Relaxed structures: amorphous SiO2/HfO2 with an oxide layer of 75% Ag and 25% Sm

Each slab has the added oxide between SiO2 below and HfO2 above. Learned potentials melted, quenched and relaxed it. DFT then relaxed only its middle, for up to 12 steps.

A slab (Ag6Hf24O102Si24Sm2), relaxed in r2SCAN:
158
Lattice="10.5 0 0 0 10.5 0 0 0 29" pbc="T T F"
O 7.008 1.477 5.457
O 7.602 4.289 5.49
O 7.91 9.407 5.542
O 3.692 1.853 5.657
O 8.846 6.849 5.715
O 3.615 4.779 5.757
O 2.352 7.379 5.832
O 5.194 10.15 5.861
O 0.074 8.82 6.065
Si 6.789 10.482 6.101
Si 7.038 2.917 6.226
O 2.514 9.981 6.159
Si 9.007 8.393 6.268
Si 3.836 0.393 6.411
Si 3.943 3.288 6.411
Si 7.943 5.652 6.362
Si 2.973 6.073 6.58
Si 1.629 8.667 6.553
O 6.534 6.389 6.674
O 5.534 3.272 6.767
O 1.665 5.462 7.331
O 8.116 2.613 7.392
O 2.869 3.189 7.641
O 4.109 6.675 7.586
O 8.678 5.124 7.726
O 6.96 10.434 7.722
O 0.127 3.354 7.945
O 8.649 8.45 7.866
O 3.984 0.674 8.016
Si 5.672 6.67 8.005
Si 1.584 4.051 8.109
Si 9.042 3.619 8.24
O 1.655 8.47 8.179
Si 7.398 9.168 8.642
O 6.181 8.06 8.701
O 5.913 5.393 8.974
Si 3.488 0.586 9.578
O 1.989 0.012 9.709
O 8.809 3.183 9.693
O 1.559 4.285 9.732
Si 1.375 8.963 9.721
O 7.533 9.894 10.123
O 10.393 8.935 10.242
O 3.713 1.952 10.448
O 4.37 10.036 10.474
Si 6.049 5.056 10.552
O 2.324 7.99 10.705
O 4.682 4.282 10.897
O 6.045 6.576 11.092
Si 8.601 3.248 11.237
Si 1.129 4.275 11.282
O 7.315 4.282 11.313
Si 7.616 0.198 11.537
O 8.248 1.708 11.601
Si 3.861 3.083 11.617
O 10.104 3.755 11.749
O 1.183 5.808 11.823
O 2.316 3.461 12.045
Si 2.221 7.083 12.046
Ag 9.904 7.772 11.981
Si 4.699 10.056 12.039
O 6.059 0.512 12.174
O 3.702 6.451 12.367
Si 5.211 7.042 12.373
O 5.202 8.627 12.48
O 8.313 9.768 12.626
O 4.705 2.824 12.987
O 3.642 0.067 13.2
O 1.689 7.842 13.342
O 6.052 6.506 13.606
Ag 10.064 10.141 13.627
Ag 7.807 7.889 13.761
Hf 5.821 1.532 14.212
Ag 0.314 4.836 14.226
O 7.701 1.834 14.362
O 9.676 6.71 14.615
Si 2.799 10.456 14.679
Sm 5.153 4.941 14.82
O 1.209 10.073 14.854
O 10.404 2.851 15.099
O 7.698 4.524 15.076
O 5.992 10.285 15.142
O 2.821 1.48 15.228
O 2.859 5.613 15.254
Sm 1.303 7.712 15.522
O 5.443 2.822 15.695
O 3.468 9.367 15.685
Hf 8.544 2.872 15.833
Ag 8.461 9.708 15.897
Hf 8.401 6.133 16.127
O 6.37 6.445 16.17
Hf 1.228 1.988 16.363
Si 2.787 5.104 16.802
O 9.737 7.831 16.87
Hf 5.248 9.764 16.87
O 9.676 1.238 16.98
O 1.987 3.718 16.986
O 9.17 4.541 17.173
O 4.405 4.775 17.186
O 4.544 0.978 17.564
O 7.328 2.244 17.558
O 2.272 6.409 17.607
O 4.678 7.975 17.667
Hf 5.415 2.911 17.754
O 7.065 10.086 17.847
O 1.627 1.118 18.112
Hf 5.786 6.256 18.092
O 7.758 6.643 18.325
Hf 8.605 0.974 18.627
O 6.516 4.403 18.685
O 1.283 8.486 18.729
Hf 9.93 7.934 18.821
Hf 3.108 7.793 19.046
Hf 8.519 4.586 19.085
Hf 3.209 0.974 19.153
O 4.315 2.616 19.483
O 9.247 2.715 19.516
O 3.964 9.645 19.541
O 9.376 9.753 19.493
O 9.821 6.076 19.631
O 4.386 6.325 19.613
Ag 6.79 8.807 19.608
O 8.198 0.937 21.234
O 2.949 0.954 21.234
O 2.949 4.448 21.227
O 8.198 4.438 21.228
O 8.198 7.941 21.232
O 2.948 7.957 21.231
O 0.228 0.947 21.43
O 5.478 0.945 21.427
O 0.228 4.445 21.43
O 5.477 4.445 21.424
O 5.477 7.948 21.425
O 0.226 7.95 21.431
Hf 4.362 2.696 21.713
Hf 9.614 2.695 21.715
Hf 4.366 6.197 21.709
Hf 9.616 6.194 21.715
Hf 4.361 9.697 21.716
Hf 9.612 9.697 21.718
Hf 6.947 0.94 22.818
Hf 1.698 0.95 22.821
Hf 1.703 4.448 22.816
Hf 6.95 4.44 22.814
Hf 6.949 7.941 22.817
Hf 1.7 7.951 22.818
O 0.553 2.7 23.246
O 2.996 2.703 23.189
O 5.801 2.693 23.241
O 8.243 2.689 23.186
O 0.558 6.199 23.241
O 2.999 6.2 23.182
O 5.805 6.194 23.238
O 8.247 6.185 23.187
O 0.551 9.702 23.247
O 2.994 9.702 23.191
O 5.801 9.693 23.244
O 8.243 9.686 23.192

A slab (Ag6Hf24O102Si24Sm2), relaxed in r2SCAN:
158
Lattice="10.5 0 0 0 10.5 0 0 0 29" pbc="T T F"
O 9.705 2.914 5.445
O 0.666 5.363 5.363
O 2.442 7.147 5.733
O 4.953 0.424 5.804
O 10.183 0.298 5.872
O 7.594 1.298 5.883
O 0.193 8.203 5.969
O 2.316 9.972 5.97
Si 9.18 1.547 6.222
Si 10.303 4.247 6.178
O 4.221 5.457 6.211
Si 0.956 6.766 6.186
O 5.508 2.968 6.339
O 4.506 8.368 6.431
Si 0.749 9.684 6.435
Si 6.073 1.426 6.486
O 6.653 5.391 6.476
Si 3.874 9.891 6.506
O 9.153 5.271 6.637
Si 3.725 6.947 6.669
Si 5.353 4.503 6.856
O 0.578 3.699 7.5
Si 7.882 5.614 7.482
O 9.308 1.839 7.82
O 0.909 6.389 7.785
O 6.154 0.969 8.051
O 7.91 7.113 8.132
O 0.769 9.697 8.068
O 3.804 10.355 8.07
O 3.369 6.848 8.265
O 5.13 4.514 8.477
Si 10.492 2.656 8.595
O 7.689 4.542 8.703
Si 4.909 0.551 9.02
O 1.204 1.643 8.973
Si 2.011 6.292 8.971
Si 0.663 0.123 9.407
Si 6.326 4.693 9.553
O 2.192 4.847 9.691
Si 7.677 7.134 9.745
O 4.389 1.877 9.801
O 9.684 0.099 9.95
O 9.905 3.334 9.955
O 7.358 8.646 10.072
O 6.383 6.205 10.154
O 1.549 7.279 10.17
O 5.426 10.13 10.245
O 8.927 6.707 10.643
O 1.703 10.095 10.551
O 6.298 3.551 10.666
Si 6.779 9.76 11.01
Si 4.952 2.736 11.051
Si 2.395 4.397 11.253
O 3.863 3.818 11.488
Ag 8.556 0.603 11.612
Si 10.193 3.425 11.566
O 1.319 3.289 11.694
Si 1.642 7.168 11.773
Si 2.17 9.995 12.066
O 3.572 0.246 12.212
O 9.835 4.885 12.155
O 2.298 5.752 12.165
Si 9.365 6.408 12.174
O 5.442 1.886 12.337
O 2.562 8.389 12.342
O 9.387 2.37 12.454
O 0.18 7.369 12.455
Si 4.428 1.065 13.331
O 8.284 6.747 13.299
O 1.195 10.466 13.259
Ag 7.125 9.611 13.386
Ag 4.493 8.259 13.555
Ag 7.651 2.447 13.737
Ag 9.975 9.45 13.965
O 5.224 10.45 14.215
O 3.515 1.925 14.313
O 0.811 3.336 14.782
O 5.626 6.979 14.937
O 8.315 8.877 15.09
Sm 1.621 1.196 15.205
O 6.154 2.299 15.238
Hf 7.633 6.724 15.209
O 9.813 0.804 15.389
O 7.604 4.747 15.384
O 2.84 5.085 15.414
Ag 9.49 2.982 15.808
Si 1.396 4.487 15.789
O 0.298 5.694 15.821
Hf 5.093 0.747 16.235
Hf 4.113 6.411 16.17
O 3.2 10.369 16.192
Hf 6.49 3.69 16.724
O 6.656 10.176 16.651
Hf 8.593 10.355 16.724
O 2.124 7.6 16.813
O 8.594 6.929 16.958
O 8.079 2.033 17.051
O 1.436 3.627 17.209
O 5.283 5.254 17.233
Hf 0.197 7.053 17.279
O 10.167 9.135 17.387
O 4.963 2.425 17.458
O 4.556 7.732 17.579
Hf 3.087 9.165 17.911
O 4.581 0.003 18.369
O 7.693 4.138 18.351
O 0.129 5.641 18.643
O 1.7 10.308 18.732
O 8.903 0.387 18.751
Hf 8.265 2.329 19.123
O 3.035 5.236 19.081
Hf 1.415 4.141 19.171
Sm 8.214 6.207 19.157
Hf 4.519 1.699 19.302
Hf 4.472 6.622 19.303
Hf 10.468 9.81 19.355
O 10.032 2.933 19.733
O 6.346 7.281 19.739
O 3.116 8.018 19.714
O 9.882 7.969 19.706
O 6.352 2.348 19.808
O 2.808 2.606 19.753
O 1.127 1.215 21.42
O 4.63 1.213 21.415
O 8.129 1.217 21.415
O 1.136 6.466 21.402
O 4.63 6.464 21.413
O 8.129 6.466 21.406
O 1.135 3.741 21.604
O 4.633 3.74 21.605
O 8.133 3.744 21.603
O 1.133 8.996 21.599
O 4.634 8.992 21.611
O 8.131 8.994 21.606
Hf 2.883 2.625 21.899
Hf 6.383 2.627 21.894
Hf 9.882 2.629 21.899
Hf 2.882 7.878 21.891
Hf 6.383 7.878 21.896
Hf 9.882 7.881 21.885
Hf 1.135 5.218 22.988
Hf 4.634 5.211 22.995
Hf 8.134 5.216 22.991
Hf 1.132 10.46 23
Hf 4.633 10.464 23
Hf 8.133 10.465 22.999
O 2.882 1.257 23.375
O 6.38 1.258 23.369
O 9.876 1.261 23.377
O 2.885 4.067 23.42
O 6.384 4.065 23.419
O 9.884 4.072 23.418
O 2.877 6.51 23.366
O 6.386 6.507 23.368
O 9.884 6.512 23.355
O 2.879 9.315 23.419
O 6.385 9.315 23.427
O 9.885 9.317 23.416

A slab (Ag6Hf24O102Si24Sm2), relaxed in r2SCAN:
158
Lattice="10.5 0 0 0 10.5 0 0 0 29" pbc="T T F"
O 9.567 7.525 5.322
O 6.724 8.22 5.301
O 1.742 6.793 5.778
O 4.538 7.1 5.822
Si 8.147 7.855 6.09
Si 5.357 8.448 6.239
Si 0.199 6.823 6.3
O 7.968 3.675 6.471
O 10.166 5.298 6.55
Si 3.17 6.574 6.55
O 4.016 9.436 6.581
O 6.979 1.038 6.763
O 5.403 3.307 6.751
O 3.407 5.007 6.802
O 7.877 6.436 6.935
O 8.493 9.266 6.872
Si 6.842 2.643 7.098
Si 8.683 5.002 7.156
O 6.141 8.973 7.596
Si 7.304 10.127 7.584
Si 4.506 4.257 7.717
O 0.11 7.643 7.702
O 3.148 7.397 7.955
Si 3.329 9.028 8.029
O 1.824 9.548 8.279
O 5.345 5.358 8.631
O 6.963 2.756 8.708
O 3.683 3.305 8.728
O 8.854 4.557 8.729
Si 0.592 8.653 8.866
O 7.638 0.006 9.11
O 4.172 9.455 9.345
O 10.077 9.801 9.349
O 9.391 1.949 9.356
Si 8.34 3.193 9.457
Si 9.044 0.428 9.832
O 1.021 7.62 10.013
Si 3.702 3.056 10.311
Si 5.562 5.247 10.283
O 3.497 1.483 10.423
O 7.146 5.506 10.525
Si 3.856 10.415 10.676
O 5.116 3.746 10.778
O 8.1 3.203 11.048
O 2.549 3.86 11.094
O 9.329 6.75 11.176
Ag 6.766 9.041 11.241
O 4.84 6.319 11.269
O 2.458 9.84 11.295
O 8.774 0.357 11.443
Si 0.379 7.171 11.413
O 5.187 0.004 11.554
O 0.07 3.768 11.708
Si 8.004 6.08 11.779
O 1.277 6.011 12.066
Si 1.493 4.403 12.169
Si 9.087 3.564 12.275
O 0.314 8.513 12.291
O 7.014 7.123 12.51
Si 1.424 9.681 12.516
O 0.511 0.522 12.755
Si 5.357 6.737 12.808
Si 9.415 0.726 12.925
Ag 5.917 1.444 12.944
O 8.47 4.942 12.866
O 9.132 2.317 13.294
O 4.718 8.085 13.363
O 1.882 3.962 13.662
O 2.214 9.26 13.813
O 5.258 5.629 13.949
Ag 6.425 9.417 14.055
O 8.661 0.053 14.168
O 6.591 2.387 14.758
O 2.633 0.967 15.164
Si 1.88 4.475 15.234
O 2.089 6.068 15.268
Si 2.116 9.937 15.284
Sm 4.305 7.112 15.556
Hf 7.97 1.351 15.704
Ag 0.518 1.662 15.826
Ag 7.252 5.526 15.8
Ag 0.186 7.148 15.788
O 6.589 7.734 15.752
O 0.563 9.778 15.816
Sm 4.596 1.846 15.886
O 0.457 3.895 15.883
O 3.118 3.743 16.044
O 3.226 9.085 16.084
O 6.506 0.165 16.186
Hf 7.042 8.904 17.23
O 8.601 2.541 17.273
O 8.948 7.972 17.285
O 4.732 5.886 17.543
O 8.675 5.385 17.59
O 8.682 10.496 17.554
O 4.398 0.544 17.671
Hf 10.192 4.212 17.825
O 1.596 8.052 17.783
O 5.066 8.456 17.808
O 1.569 0.19 17.918
O 5.156 3.041 17.866
O 1.57 5.131 17.945
Hf 3.547 4.353 18.027
Hf 10.419 9.266 17.96
Hf 3.271 9.35 18.165
Hf 8.658 1.367 19.045
O 10.399 2.649 19.101
O 7.046 8.044 19.13
Hf 4.865 1.593 19.234
O 3.003 2.74 19.201
Hf 8.563 6.672 19.194
Hf 1.561 6.713 19.31
Hf 5.192 6.911 19.273
Hf 1.519 1.46 19.403
O 6.772 0.851 19.521
O 10.285 7.896 19.494
O 3.322 7.907 19.602
O 10.204 0.137 19.697
O 10.245 5.352 19.701
O 3.285 0.212 19.845
O 3.404 5.421 19.772
O 6.779 5.595 19.781
O 1.531 1.38 21.415
O 5.043 1.382 21.412
O 8.536 1.387 21.412
O 1.54 6.63 21.407
O 5.035 6.632 21.409
O 8.535 6.635 21.406
O 1.537 4.101 21.603
O 5.036 4.103 21.599
O 8.536 4.108 21.607
O 1.534 9.353 21.604
O 5.035 9.354 21.608
O 8.535 9.358 21.603
Hf 3.286 5.219 21.89
Hf 6.785 5.221 21.889
Hf 10.287 5.219 21.89
Hf 3.285 10.467 21.895
Hf 6.785 10.473 21.896
Hf 10.285 10.473 21.896
Hf 1.535 2.634 22.997
Hf 5.037 2.635 22.994
Hf 8.536 2.635 22.998
Hf 1.534 7.88 22.993
Hf 5.035 7.882 22.995
Hf 8.534 7.885 22.991
O 3.288 1.338 23.364
O 6.79 1.34 23.372
O 10.283 1.339 23.372
O 3.286 3.78 23.42
O 6.783 3.783 23.418
O 10.287 3.782 23.421
O 3.286 6.586 23.365
O 6.784 6.589 23.364
O 10.288 6.589 23.361
O 3.282 9.029 23.423
O 6.785 9.031 23.421
O 10.283 9.03 23.42

A slab (Ag6Hf24O102Si24Sm2), relaxed in r2SCAN:
158
Lattice="10.5 0 0 0 10.5 0 0 0 29" pbc="T T F"
O 8.241 4.316 5.422
O 0.232 5.026 5.541
O 5.349 4.508 5.554
O 10.277 2.437 5.944
O 2.716 5.594 5.955
O 0.695 7.567 6.012
Si 9.689 3.949 6.128
Si 6.854 4.629 6.237
O 0.072 10.287 6.19
O 8.18 1.117 6.384
Si 1.188 6.043 6.359
O 2.595 9.152 6.371
Si 3.985 4.705 6.48
O 5.634 1.477 6.604
Si 9.772 1.103 6.742
O 3.477 3.138 6.719
O 6.851 6.189 6.747
Si 0.996 9.025 6.678
O 5.046 8.304 7.183
Si 7.044 1.832 7.299
Si 4.295 1.884 7.416
O 6.988 3.467 7.388
Si 3.743 9.258 7.52
O 3.729 0.395 7.733
O 4.532 5.652 7.731
Si 5.669 6.847 7.686
O 9.613 4.097 7.755
O 0.929 5.877 7.97
O 0.747 9.041 8.289
O 9.845 1.242 8.393
O 7.288 1.22 8.795
O 4.702 2.615 8.8
Si 10.188 5.199 8.793
O 3.22 8.6 8.913
O 8.946 6.193 9.078
O 6.398 7.083 9.111
Si 8.65 0.454 9.325
O 8.299 9.338 9.297
Ag 2.987 6.104 9.621
Si 1.711 8.814 9.581
Si 7.137 8.32 9.989
O 0.522 4.765 10.099
Ag 7.75 4.903 10.309
Si 4.233 2.571 10.378
O 1.644 10.227 10.394
O 2.921 3.579 10.492
O 1.452 7.528 10.466
O 6.018 9.272 10.575
O 9.1 0.827 10.848
O 3.742 1.2 11.117
O 5.562 3.133 11.136
Si 1.43 3.921 11.084
O 7.763 7.422 11.225
O 0.483 2.629 11.28
Si 2.613 0.056 11.646
Ag 10.289 7.025 11.659
Si 9.528 2.075 11.781
O 8.214 3.093 11.751
O 3.408 9.317 12.192
Si 6.671 2.669 12.275
O 1.667 4.855 12.402
O 6.679 1.147 12.615
Sm 5.494 9.814 12.616
Si 7.538 7.074 12.807
O 1.718 0.618 12.887
O 6.193 6.125 12.97
O 9.942 1.793 13.335
O 8.866 6.341 13.304
O 7.133 8.474 13.514
O 6.305 3.572 13.562
O 3.952 4.986 13.73
Si 2.359 4.486 13.846
Si 1.012 1.676 13.877
O 2.08 2.906 13.925
Si 5.621 4.954 13.944
Ag 10.472 6.986 14.523
Ag 10.486 9.661 14.679
O 4.419 9.182 14.942
O 1.794 5.293 15.123
Ag 7.762 9.391 15.202
Sm 3.543 7.056 15.338
O 0.828 1.197 15.385
O 5.821 5.309 15.476
O 1.577 8.234 15.495
O 5.45 1.095 15.644
Si 4.406 10.411 15.968
O 3.009 0.259 16.773
O 7.637 3.211 17.109
O 2.437 3.203 17.196
O 5.009 6.991 17.215
O 7.724 10.085 17.157
O 10.441 3.203 17.256
O 2.47 6.576 17.284
O 10.405 6.588 17.261
O 7.598 6.715 17.301
Hf 1.222 1.521 17.382
Hf 6.439 1.602 17.422
O 5.168 3.244 17.39
Hf 6.459 4.918 17.439
O 5.165 9.885 17.372
O 0.169 10.098 17.384
Hf 1.25 4.867 17.541
Hf 1.118 8.251 17.469
Hf 6.547 8.375 17.788
Hf 9.063 3.154 18.738
O 2.686 8.582 18.749
Hf 3.756 3.174 18.789
Hf 9.062 6.62 18.811
Hf 3.833 6.697 18.835
Hf 9.159 10.196 18.783
O 7.953 1.398 18.88
Hf 3.789 10.267 18.86
O 2.616 1.404 19.014
O 7.947 4.879 18.964
O 2.67 4.906 19.056
O 5.224 1.386 19.157
O 10.462 1.433 19.185
O 10.492 4.916 19.226
O 5.236 5.086 19.159
O 10.463 8.333 19.245
O 7.984 8.453 19.156
O 5.219 8.389 19.349
O 4.083 3.18 20.914
O 9.332 3.174 20.915
O 4.082 6.675 20.914
O 9.331 6.678 20.914
O 4.081 10.174 20.913
O 9.331 10.176 20.915
O 1.362 3.175 21.11
O 6.611 3.175 21.112
O 1.36 6.671 21.111
O 6.611 6.677 21.109
O 1.358 10.174 21.11
O 6.612 10.176 21.111
Hf 0.247 1.425 21.396
Hf 5.499 1.425 21.395
Hf 0.247 4.923 21.397
Hf 5.497 4.926 21.397
Hf 0.246 8.422 21.396
Hf 5.497 8.427 21.396
Hf 2.835 3.175 22.5
Hf 8.084 3.175 22.501
Hf 2.834 6.672 22.5
Hf 8.083 6.676 22.499
Hf 2.833 10.173 22.497
Hf 8.085 10.175 22.501
O 1.69 1.425 22.923
O 4.131 1.427 22.866
O 6.939 1.425 22.926
O 9.382 1.428 22.872
O 1.688 4.923 22.927
O 4.131 4.928 22.872
O 6.937 4.927 22.924
O 9.378 4.926 22.869
O 1.69 8.423 22.921
O 4.132 8.425 22.871
O 6.94 8.428 22.923
O 9.382 8.425 22.872

A slab (Ag6Hf24O102Si24Sm2), relaxed in r2SCAN:
158
Lattice="10.5 0 0 0 10.5 0 0 0 29" pbc="T T F"
O 6.974 1.133 5.336
O 4.211 0.313 5.517
O 9.504 0.503 5.526
O 8.792 3.213 5.526
O 1.548 0.157 5.56
Si 8.408 1.641 5.925
O 10.424 8.464 6.054
Si 5.689 0.572 6.187
Si 2.854 0.858 6.232
O 9.564 5.928 6.174
Si 0.152 10.073 6.22
O 3.076 2.492 6.307
Si 8.686 4.574 6.471
O 7.142 5.053 6.453
O 6.045 9.573 6.681
Si 9.586 7.378 6.951
O 4.683 4.481 7.07
O 8.088 7.968 7.05
O 5.433 1.809 7.223
Si 4.251 2.934 7.369
Si 5.97 5.375 7.516
O 8.391 1.663 7.56
O 5.741 6.997 7.596
Si 6.633 8.383 7.594
O 2.651 0.529 7.843
O 0.504 2.255 7.898
O 0.215 10.229 7.855
O 9.149 4.119 7.965
Si 9.465 2.589 8.361
Si 1.196 0.878 8.476
O 10.138 7.206 8.485
O 3.826 2.789 8.909
O 6.43 4.784 8.952
O 6.766 9.087 9.036
Si 0.248 8.166 9.691
O 1.748 8.821 9.683
O 9.222 2.178 9.898
O 1.086 1.137 10.076
O 9.453 9.128 10.146
O 4.294 9.533 10.071
O 6.539 0.68 10.202
Si 5.896 9.682 10.229
Si 6.131 4.729 10.517
Si 3.921 3.017 10.552
O 4.56 4.485 10.719
Si 0.002 2.074 10.884
Si 2.901 9.136 10.89
O 6.97 3.421 11.065
O 0.296 3.62 11.234
O 6.347 6.151 11.19
O 0.2 7.455 11.209
Si 6.522 1.867 11.283
O 4.894 2.006 11.437
O 2.633 3.032 11.481
Si 9.392 8.36 11.607
O 6.313 8.863 11.579
O 3.17 7.729 11.679
O 2.5 10.256 11.937
O 1.837 5.55 12.148
O 8.331 7.278 12.136
Si 6.724 7.395 12.119
Si 1.536 3.987 12.235
O 10.096 1.41 12.306
O 7.449 1.229 12.495
O 9.193 9.513 12.717
Si 2.477 6.852 12.857
Si 8.889 0.57 12.98
Ag 3.741 0.555 13.395
O 6.129 7.256 13.598
O 1.276 3.537 13.741
O 3.684 6.247 13.775
O 1.481 7.671 13.853
Si 5.069 6.438 14.525
O 9.027 0.727 14.57
Ag 6.787 1.965 14.746
Ag 10.246 6.867 14.739
O 5.713 4.992 14.885
Ag 1.845 9.664 14.863
O 8.455 3.391 15.027
O 4.9 1.061 15.144
Sm 0.019 2.433 15.094
Ag 4.855 9.457 15.438
Ag 9.679 9.4 15.708
Hf 7.358 4.717 15.903
O 8.514 6.342 15.879
O 4.925 7.337 15.873
O 1.542 1.064 16.084
Sm 4.959 1.995 17.17
O 7.038 3.288 17.498
O 9.747 0.354 17.57
O 10.283 2.893 17.649
O 3.042 3.189 17.608
O 6.628 5.772 17.602
O 10.411 5.696 17.662
O 3.233 5.857 17.709
O 10.261 8.212 17.662
O 3.099 8.333 17.728
O 6.86 8.256 17.741
Hf 1.656 1.723 17.945
Hf 8.553 6.941 17.881
Hf 4.928 7.113 17.927
O 6.628 0.646 18.033
Hf 1.5 6.906 18.123
O 3.551 0.667 18.239
Hf 8.413 1.684 18.211
Hf 10.306 4.335 19.185
Hf 3.279 4.415 19.216
Hf 6.88 9.565 19.238
Hf 10.146 9.642 19.189
O 1.33 0.253 19.321
Hf 6.67 4.463 19.254
O 8.506 5.523 19.321
Hf 3.061 9.587 19.256
O 5.006 5.715 19.479
O 5.04 3.134 19.594
O 1.518 5.546 19.586
O 4.982 8.606 19.575
O 8.504 0.322 19.723
O 1.497 3.032 19.697
O 8.503 3.044 19.712
O 1.413 8.25 19.703
O 8.526 8.263 19.658
O 3.233 4.213 21.36
O 6.744 4.21 21.363
O 10.241 4.212 21.363
O 3.236 9.46 21.355
O 6.745 9.46 21.357
O 10.239 9.461 21.356
O 3.235 1.683 21.555
O 6.741 1.683 21.552
O 10.237 1.684 21.558
O 3.239 6.932 21.556
O 6.737 6.931 21.552
O 10.236 6.931 21.556
Hf 1.486 2.799 21.847
Hf 4.988 2.797 21.839
Hf 8.489 2.801 21.845
Hf 1.487 8.046 21.837
Hf 4.989 8.047 21.84
Hf 8.488 8.048 21.838
Hf 3.236 0.208 22.942
Hf 6.74 0.212 22.942
Hf 10.237 0.208 22.943
Hf 3.236 5.461 22.947
Hf 6.737 5.463 22.946
Hf 10.237 5.461 22.949
O 1.489 4.165 23.323
O 4.984 4.166 23.311
O 8.492 4.166 23.322
O 1.49 9.412 23.312
O 4.989 9.415 23.311
O 8.491 9.415 23.313
O 1.486 1.354 23.373
O 4.988 1.356 23.365
O 8.487 1.358 23.372
O 1.486 6.608 23.37
O 4.989 6.608 23.373
O 8.484 6.61 23.37

A slab (Ag6Hf24O102Si24Sm2), relaxed in r2SCAN:
158
Lattice="10.5 0 0 0 10.5 0 0 0 29" pbc="T T F"
O 3.003 5.303 5.433
O 2.218 7.992 5.466
O 0.328 6.162 5.666
O 0.389 10.054 5.703
O 3.007 0.001 5.996
O 3.948 2.685 5.987
Si 1.937 6.441 5.971
O 8.006 0.011 6.124
O 5.602 4.932 6.213
O 9.13 8.247 6.192
Si 1.809 9.397 6.228
Si 4.059 4.326 6.279
O 8.254 5.712 6.431
Si 9.542 6.713 6.544
Si 9.46 9.825 6.487
Si 3.913 1.186 6.705
O 5.473 0.71 6.861
Si 6.841 5.403 7.21
Si 6.946 0.243 7.367
O 2.064 6.485 7.596
O 3.537 4.511 7.76
O 1.465 8.93 7.791
O 6.519 6.773 8.034
O 9.767 10.467 7.977
O 10.076 6.903 8.071
O 3.166 1.264 8.151
O 6.835 9.361 8.237
O 7.665 1.368 8.319
O 7.048 4.171 8.266
Si 1.074 7.456 8.431
Si 9.141 1.09 8.993
Si 6.793 7.977 9.093
O 10.055 2.446 9.229
Si 3.349 4.631 9.368
O 2.078 3.623 9.6
Si 3.02 0.927 9.714
Si 6.522 3.877 9.786
O 4.934 4.294 9.917
O 8.222 7.855 9.878
O 3.737 9.954 9.921
O 1.434 1.101 9.999
O 0.537 7.761 10.042
O 2.984 6.018 10.115
O 5.574 8.058 10.146
O 6.546 2.349 10.291
Si 0.822 2.774 10.294
O 8.633 0.522 10.431
O 7.563 4.637 10.803
Si 9.518 7.656 10.821
O 3.704 1.84 10.909
O 10.294 4.078 10.861
Si 4.914 9.358 10.889
Si 7.215 1.083 11.028
O 6.12 10.419 11.102
Ag 1.45 9.341 11.29
Si 9.009 4.707 11.575
O 9.416 6.278 11.62
O 1.372 2.657 11.918
Ag 1.558 5.18 12.014
Ag 3.926 6.389 12.02
O 9.53 8.733 12.053
Si 2.712 1.803 12.256
Ag 4.901 3.87 12.32
O 4.362 8.871 12.319
O 2.459 0.246 12.526
O 7.648 1.623 12.484
O 8.945 4.209 13.121
O 3.502 2.45 13.511
O 9.948 0.335 13.596
Si 9.335 9.275 13.585
Si 8.432 0.985 13.747
Ag 6.048 8.342 13.807
O 6.455 4.076 13.874
O 7.804 9.945 13.885
O 4.634 6.197 14
Hf 3.277 9.598 14.04
Si 7.962 3.735 14.33
O 1.961 8.373 14.602
O 8.346 2.204 14.786
O 9.694 8.357 14.82
O 2.304 0.534 15.088
Hf 5.853 5.399 15.366
Hf 3.143 2.339 15.547
O 6.892 7.213 15.509
O 4.615 9.552 15.511
Ag 3.205 6.666 15.559
O 7.932 4.602 15.704
O 1.511 3.285 15.996
O 4.512 3.86 15.957
Sm 0.953 9.653 16.279
Hf 8.333 8.119 16.551
O 9.245 9.911 16.964
O 3.465 1.296 17.275
O 9.367 6.596 17.275
O 0.303 1.408 17.428
Si 0.745 2.982 17.422
Hf 4.513 9.947 17.472
O 6.167 0.461 17.584
O 6.146 5.619 17.561
O 2.698 6.343 17.569
O 9.988 3.91 17.739
Hf 8.178 4.653 17.763
O 2.526 9.157 17.879
Sm 3.954 4.504 18.096
O 7.25 3.105 18.367
O 7.613 8.181 18.43
O 1.933 3.257 18.527
O 4.802 8.249 18.594
Hf 9.78 0.198 18.813
O -0.001 8.816 18.915
Hf 2.828 7.495 19.082
Hf 6.259 1.617 19.168
Hf 6.227 6.968 19.16
Hf 9.855 7.037 19.23
Hf 2.857 1.582 19.276
O 4.545 2.826 19.36
O 8.083 5.788 19.582
O 1.089 6.254 19.645
O 4.45 0.32 19.652
O 1.093 0.615 19.744
O 8.035 0.578 19.697
O 4.414 6.015 19.715
O 2.775 1.832 21.35
O 6.272 1.833 21.346
O 9.773 1.834 21.347
O 2.776 7.08 21.333
O 6.279 7.083 21.332
O 9.782 7.08 21.331
O 2.779 4.55 21.533
O 6.277 4.553 21.525
O 9.777 4.553 21.531
O 2.777 9.805 21.537
O 6.276 9.807 21.541
O 9.779 9.807 21.535
Hf 1.027 0.421 21.829
Hf 4.526 0.422 21.833
Hf 8.028 0.422 21.83
Hf 1.029 5.668 21.813
Hf 4.528 5.669 21.812
Hf 8.028 5.671 21.811
Hf 2.778 3.085 22.931
Hf 6.277 3.089 22.927
Hf 9.775 3.086 22.929
Hf 2.777 8.329 22.921
Hf 6.278 8.331 22.923
Hf 9.779 8.329 22.919
O 1.023 1.787 23.304
O 4.529 1.79 23.307
O 8.025 1.792 23.302
O 1.028 4.23 23.347
O 4.529 4.234 23.347
O 8.024 4.236 23.345
O 1.027 7.032 23.289
O 4.531 7.037 23.284
O 8.03 7.038 23.284
O 1.027 9.474 23.351
O 4.524 9.477 23.356
O 8.03 9.478 23.351
